Relaxed surfaces of InBrF2 (P3221)

Miller indices refer to the conventional cell with roughly a = 5.7 Å, c = 15.7 Å. A slab's termination, or an adsorbate's site, needn't be the most stable one. Unless it was free, the lattice is the bulk crystal's, which may come from another functional.

A (10-10) slab (18 Br, 36 F and 18 In atoms), relaxed in r2SCAN+rVV10 with the first 24 atoms held:
72
Lattice="5.6555 0 0 0 15.8642 0 0 0 28.2801" pbc="T T F"
F 1.837 8 12.068
In 3.464 9.246 12.531
Br 0.08 10.576 12.487
Br 5.495 5.288 12.626
Br 2.559 13.22 12.626
In 3.464 1.33 12.722
Br 0.08 0 12.766
F 1.837 2.576 13.185
F 4.253 7.864 13.938
F 2.764 10.492 14.046
F 3.044 15.781 14.31
F 2.675 5.204 14.42
In 1.178 11.906 14.476
F 5.221 13.288 14.497
In 1.013 3.958 14.572
Br 4.376 2.644 14.843
Br 1.548 7.932 15.308
In 3.841 6.618 15.579
F 5.503 5.372 15.73
F 2.393 13.152 15.654
In 4.006 14.534 15.674
F 0.216 10.66 15.84
F 5.592 0.084 16.104
F 1.425 2.712 16.212
Br 1.303 1.002 5.86
F 5.156 8.34 6.976
Br 2.683 10.473 7.423
Br 4.878 13.207 7.41
Br 2.772 4.875 7.485
In 0.617 1.434 8.116
In 0.677 9.216 8.225
F 4.395 2.176 8.508
F 1.697 7.664 9.16
F 0.44 15.577 9.255
F 5.581 10.696 9.417
In 3.917 12.026 9.412
In 3.758 3.954 9.572
F 5.513 5.119 9.57
F 2.23 13.281 9.551
Br 1.403 2.598 10.179
Br 4.505 7.951 10.34
In 1.049 6.489 10.726
F 5.084 13.235 10.73
F 3.092 10.66 10.849
In 1.128 14.451 10.84
F 2.753 5.341 10.872
F 2.746 0.054 11.233
F 4.135 2.76 11.305
F 4.605 8.03 16.932
Br 2.464 5.258 17.385
In 0.641 9.184 17.419
Br 2.871 10.579 17.412
In 0.678 1.4 17.636
Br 5.377 13.097 17.598
Br 2.802 15.675 17.721
F 4.892 2.796 18.122
F 5.193 5.743 18.651
F 1.281 7.832 18.853
F 5.507 10.272 18.995
F 5.577 0.077 19.051
In 3.847 4.24 19.336
F 2.454 12.945 19.543
In 3.846 11.375 19.713
In 0.781 14.149 19.796
Br 2.05 2.424 19.859
In 0.652 6.383 20.295
F 2.53 5.569 20.447
F 5.144 12.735 20.621
F 5.257 4.508 20.811
F 3.008 10.315 21.09
F 1.544 15.143 21.26
Br 5.312 7.871 21.924

A (10-12) slab (18 Br, 36 F and 18 In atoms), relaxed in r2SCAN+rVV10 with the first 36 atoms held:
72
Lattice="5.6555 0 0 0 18.6448 0 0 0 29.1104" pbc="T T F"
F 3.044 4.808 11.777
Br 2.908 10.852 11.896
F 2.675 16.984 11.87
F 2.393 7.751 12.015
F 1.425 13.922 12.085
In 3.464 2.771 12.386
In 0.636 12.006 12.557
F 4.253 0.856 12.858
F 5.221 7.027 12.928
Br 0.08 3.926 13.047
F 5.503 16.438 13.073
F 0.216 9.969 13.166
F 4.665 12.824 13.606
In 3.841 17.578 13.598
In 1.178 8.192 13.672
Br 1.548 0.194 14.058
F 2.764 3.035 14.33
Br 2.559 6.102 14.555
Br 2.667 15.425 14.555
F 2.764 9.169 14.78
Br 1.548 12.01 15.052
In 1.178 4.012 15.439
In 3.841 13.271 15.512
F 4.665 18.026 15.505
F 0.216 2.235 15.945
F 5.503 14.411 16.038
Br 0.08 8.279 16.063
F 5.221 5.177 16.182
F 4.253 11.349 16.253
In 0.636 0.198 16.554
In 3.464 9.433 16.724
F 1.425 16.927 17.025
F 2.393 4.454 17.095
Br 2.908 1.352 17.215
F 2.675 13.865 17.24
F 3.044 7.396 17.333
F 5.403 5.389 7.14
F 1.956 0.844 8.123
Br 2.996 6.59 8.709
F 2.631 12.145 8.669
In 0.715 5.602 8.795
F 1.433 3.64 9.105
Br 5.571 14.509 9.204
In 0.972 1.643 9.58
Br 4.212 2.51 9.752
Br 5.589 8.25 9.952
In 3.625 12.966 10.104
Br 5.541 17.894 10.239
F 2.803 14.868 10.331
F 5.397 5.235 10.549
F 5.373 11.936 10.751
In 3.997 6.638 11.268
In 1.088 15.82 11.261
F 1.808 1.9 11.476
F 1.808 10.305 17.635
In 3.997 5.566 17.843
In 1.088 15.029 17.849
F 5.373 0.268 18.359
F 5.397 6.969 18.561
F 2.803 15.981 18.779
Br 5.541 12.955 18.871
In 3.625 17.883 19.006
Br 5.589 3.954 19.159
Br 4.212 9.694 19.359
In 0.972 10.562 19.53
Br 5.571 16.341 19.907
F 1.433 8.564 20.006
In 0.715 6.603 20.315
F 2.631 0.06 20.441
Br 2.996 5.614 20.401
F 1.956 11.361 20.987
F 5.403 6.816 21.97

A (01-12) slab (18 Br, 36 F and 18 In atoms), relaxed in r2SCAN+rVV10 with the first 30 atoms held:
72
Lattice="5.6555 0 0 0 18.6448 0 0 0 27.3165" pbc="T T F"
F 1.425 9.954 11.337
F 3.044 13.332 11.487
Br 2.667 7.073 11.575
Br 2.559 16.395 11.575
F 3.044 0.813 11.662
F 1.425 4.191 11.812
Br 4.376 10.731 12.467
Br 0.08 14.072 12.845
F 5.592 1.898 13.101
F 5.503 7.944 13.145
F 5.221 17.436 13.13
In 1.013 9.755 13.388
In 4.006 0.47 13.477
F 4.665 5.059 13.475
In 3.464 12.964 13.581
In 0.636 3.755 13.735
F 1.837 11.66 13.842
In 1.178 16.249 13.839
In 3.841 6.963 13.929
F 2.675 8.775 14.171
F 2.764 14.82 14.216
F 2.393 17.928 14.186
Br 2.908 2.646 14.471
Br 1.548 5.987 14.85
F 4.253 12.527 15.505
Br 5.387 0.323 15.742
Br 5.495 9.646 15.742
F 0.216 15.905 15.654
F 0.216 3.387 15.829
F 4.253 6.765 15.979
F 4.293 6.919 7.347
F 0.583 16.564 7.428
Br 4.923 2.854 7.752
Br 1.638 8.47 7.93
Br 2.582 11.93 8.358
F 2.862 15.162 8.81
F 2.772 18.303 8.868
F 2.321 5.305 9.029
In 3.708 7.002 9.194
In 1.379 16.659 9.185
F 1.838 2.428 9.435
In 0.641 10.21 9.446
In 3.638 1.398 9.623
F 4.609 9.024 9.647
F 5.384 12.048 9.713
In 3.989 13.683 9.686
F 5.584 14.936 9.729
In 0.734 4.173 9.763
F 5.484 6.089 9.828
Br 0.04 18.607 10.378
Br 4.209 3.566 11.062
Br 3.032 16.456 16.727
F 2.52 10.971 17.002
F 2.363 1.342 17.136
F 2.444 4.761 17.403
In 3.819 12.48 17.541
In 1.176 3.014 17.725
F 1.999 7.767 17.715
F 5.052 14.202 17.677
In 0.833 15.705 17.672
In 3.581 6.423 17.897
In 3.932 0.217 17.999
In 1.091 9.705 18.054
F 5.39 11.457 18.264
F 5.197 1.796 18.356
F 5.509 17.261 18.473
Br 5.312 4.975 19.037
Br 2.121 13.691 19.059
Br 4.67 8.507 19.222
F 2.905 18.035 19.43
F 2.073 10.341 19.617
Br 2.28 2.754 19.972

A (0001) slab (12 Br, 24 F and 12 In atoms), relaxed in r2SCAN+rVV10:
48
Lattice="5.6555 0 0 0 9.7956 0 0 0 30.2042" pbc="T T F"
Br 1.33 1.792 6.46
F 4.426 6.965 7.187
F 2.999 4.397 8.092
In 2.335 2.432 8.574
In 3.543 6.31 8.766
Br 4.646 1.658 9.345
Br 1.158 6.901 9.481
F 1.865 0.667 9.87
F 3.972 8.077 9.955
F 1.41 3.496 10.098
F 4.467 5.107 10.2
In 3.386 9.757 11.062
In 0.559 4.975 11.294
F 2.546 8.322 12.341
Br 5.601 0.169 12.438
F 2.973 1.692 12.37
F 5.385 3.399 12.382
F 0.069 6.631 12.546
Br 2.738 5.124 12.672
In 3.836 2.958 13.762
In 1.017 7.999 13.808
Br 2.416 0.072 15.068
F 5.06 1.849 15.06
F 2.232 3.049 15.145
Br 5.244 4.826 15.136
F 2.152 6.831 15.135
F 4.979 7.862 15.07
In 1.008 1.939 16.442
In 3.844 6.695 16.396
Br 5.566 9.569 17.532
F 2.897 8.062 17.658
F 2.557 1.499 17.822
F 0.145 3.206 17.834
Br 2.773 4.729 17.767
F 5.374 6.372 17.863
In 3.387 9.718 18.91
In 0.558 4.937 19.142
F 1.639 9.587 20.004
F 4.238 1.401 20.106
F 1.144 6.617 20.249
F 4.693 4.231 20.334
Br 3.986 7.793 20.723
Br 1.818 3.24 20.859
In 0.716 8.384 21.438
In 5.162 2.466 21.631
F 0.172 0.501 22.113
F 1.599 7.729 23.017
Br 4.158 3.105 23.745

A (0001) slab (24 Br, 48 F and 24 In atoms), relaxed in r2SCAN+rVV10 with the first 54 atoms held:
96
Lattice="5.6555 0 0 0 9.7956 0 0 0 46.0685" pbc="T T F"
F 5.221 1.87 15.034
F 2.393 6.768 15.034
Br 2.559 0 15.102
Br 5.387 4.898 15.102
F 2.393 3.027 15.17
F 5.221 7.925 15.17
In 1.178 1.85 16.416
In 4.006 6.748 16.416
F 0.216 3.214 17.662
Br 2.908 4.758 17.746
F 3.044 8.112 17.662
Br 0.08 9.656 17.746
F 2.764 1.42 17.83
F 5.592 6.318 17.83
In 0.636 4.802 19.076
In 3.464 9.7 19.076
F 4.665 4.339 20.322
F 1.837 9.237 20.322
Br 1.548 2.681 20.39
Br 4.376 7.579 20.39
F 4.253 1.312 20.458
F 1.425 6.21 20.458
In 3.841 2.952 21.704
In 1.013 7.85 21.704
Br 5.495 0 23.034
F 5.503 3.104 22.951
Br 2.667 4.898 23.034
F 2.675 8.002 22.951
F 2.675 1.794 23.118
F 5.503 6.692 23.118
In 1.013 1.946 24.364
In 3.841 6.843 24.364
F 1.425 3.586 25.61
F 4.253 8.484 25.61
F 1.837 0.559 25.746
Br 4.376 2.217 25.678
F 4.665 5.456 25.746
Br 1.548 7.114 25.678
In 3.464 0.095 26.993
In 0.636 4.993 26.993
F 5.592 3.478 28.239
F 2.764 8.376 28.239
Br 0.08 0.139 28.322
Br 2.908 5.037 28.322
F 3.044 1.684 28.406
F 0.216 6.582 28.406
In 4.006 3.048 29.652
In 1.178 7.946 29.652
F 5.221 1.87 30.898
F 2.393 6.768 30.898
Br 2.559 0 30.966
F 2.393 3.027 31.034
Br 5.387 4.898 30.966
F 5.221 7.925 31.034
Br 1.492 1.747 6.46
F 4.555 6.972 7.166
F 3.132 4.396 8.069
In 2.493 2.424 8.565
In 3.671 6.315 8.743
Br 4.799 1.658 9.354
Br 1.29 6.904 9.463
F 2.021 0.674 9.884
F 4.104 8.077 9.943
F 1.545 3.491 10.07
F 4.603 5.098 10.16
In 3.542 9.755 11.073
In 0.686 4.965 11.262
F 2.712 8.308 12.344
Br 0.108 0.139 12.444
F 3.14 1.673 12.412
F 5.528 3.397 12.37
F 0.199 6.625 12.514
Br 2.876 5.103 12.615
In 3.987 2.992 13.772
In 1.175 7.95 13.793
In 1.159 1.906 32.296
In 4.003 6.744 32.276
Br 0.048 9.59 33.454
Br 2.935 4.759 33.625
F 3.026 8.068 33.554
F 2.7 1.501 33.698
F 0.312 3.225 33.656
F 5.54 6.385 33.725
In 3.514 9.729 34.806
In 0.714 4.938 34.996
F 1.775 9.596 35.908
F 4.373 1.407 35.998
F 1.276 6.616 36.126
F 4.849 4.224 36.184
Br 4.117 7.789 36.605
Br 1.971 3.24 36.714
In 0.843 8.379 37.325
In 5.321 2.474 37.504
F 0.304 0.502 38
F 1.728 7.721 38.903
Br 4.319 3.151 39.608
